Relaxed structures: Fm-3m NiSi2(110) on F-43m AlSb(110)

4 cells of NiSi2(110) on 3 of AlSb(110), with [1-10] along [1-1-2]; the film is strained by −0.7% and −0.7% in the plane and +0.7% along its normal. The learned potential PET-MAD placed the film on the substrate, for up to three pairs of terminations. DFT then relaxed up to 6 Å on each side of the interface, with the rest of the substrate held and the rest of the film rigid, and the same atoms of each slab alone.

The strained slab of Fm-3m NiSi2(110) alone (28 Ni and 56 Si atoms), relaxed in r2SCAN+rVV10:
84
Lattice="4.3594 6.1652 0 -8.7189 6.1652 0 0 0 25.6" pbc="T T F"
Si -0.979 2.849 7.055
Si -3.293 4.485 7.055
Ni -1.046 5.209 7.134
Si -5.338 5.932 7.055
Si 1.201 5.931 7.055
Si -7.652 7.568 7.055
Si -1.113 7.568 7.055
Ni -5.405 8.291 7.134
Ni 1.134 8.291 7.134
Si -3.159 9.014 7.055
Si -5.473 10.651 7.055
Ni -3.225 11.374 7.134
Si 0.043 4.437 8.938
Si -2.136 5.978 8.938
Si -4.317 7.52 8.938
Si 2.223 7.52 8.938
Si -6.495 9.061 8.938
Si 0.044 9.06 8.938
Si -2.137 10.602 8.938
Si -4.316 12.143 8.938
Ni 0.043 2.125 9.091
Ni -4.316 5.208 9.091
Ni 2.223 5.208 9.091
Ni -2.136 8.29 9.091
Si -1.05 2.896 10.907
Si -3.224 4.434 10.907
Ni -1.047 5.207 10.889
Si -5.409 5.979 10.907
Si 1.13 5.979 10.907
Si -7.584 7.517 10.907
Si -1.045 7.517 10.907
Ni -5.407 8.289 10.889
Ni 1.132 8.289 10.889
Si -3.229 9.061 10.907
Si -5.404 10.6 10.907
Ni -3.227 11.372 10.889
Ni 0.042 2.123 12.803
Si 0.035 4.44 12.803
Ni -4.318 5.205 12.803
Ni 2.222 5.205 12.803
Si -2.131 5.972 12.804
Si -4.324 7.523 12.803
Si 2.215 7.523 12.803
Ni -2.138 8.288 12.803
Si -6.491 9.054 12.804
Si 0.049 9.054 12.804
Si -2.144 10.605 12.803
Si -4.311 12.137 12.804
Si -1.052 2.898 14.691
Si -3.22 4.431 14.69
Ni -1.047 5.206 14.696
Si -5.411 5.981 14.691
Si 1.128 5.981 14.691
Si -7.58 7.514 14.69
Si -1.04 7.514 14.69
Ni -5.407 8.289 14.696
Ni 1.132 8.289 14.696
Si -3.232 9.063 14.691
Si -5.4 10.596 14.69
Ni -3.227 11.371 14.696
Ni 0.043 2.124 16.498
Ni -4.317 5.206 16.498
Ni 2.223 5.206 16.498
Ni -2.137 8.289 16.498
Si 0.043 4.438 16.649
Si -4.317 7.52 16.649
Si 2.223 7.52 16.649
Si -2.137 10.603 16.649
Si -2.135 5.978 16.652
Si -6.494 9.06 16.652
Si 0.045 9.06 16.652
Si -4.315 12.143 16.652
Ni -1.041 5.213 18.447
Ni -5.401 8.296 18.447
Ni 1.138 8.296 18.447
Ni -3.221 11.378 18.447
Si -0.973 2.852 18.555
Si -3.291 4.492 18.558
Si -5.333 5.934 18.555
Si 1.206 5.934 18.555
Si -7.651 7.575 18.558
Si -1.112 7.575 18.558
Si -3.153 9.017 18.555
Si -5.471 10.657 18.558
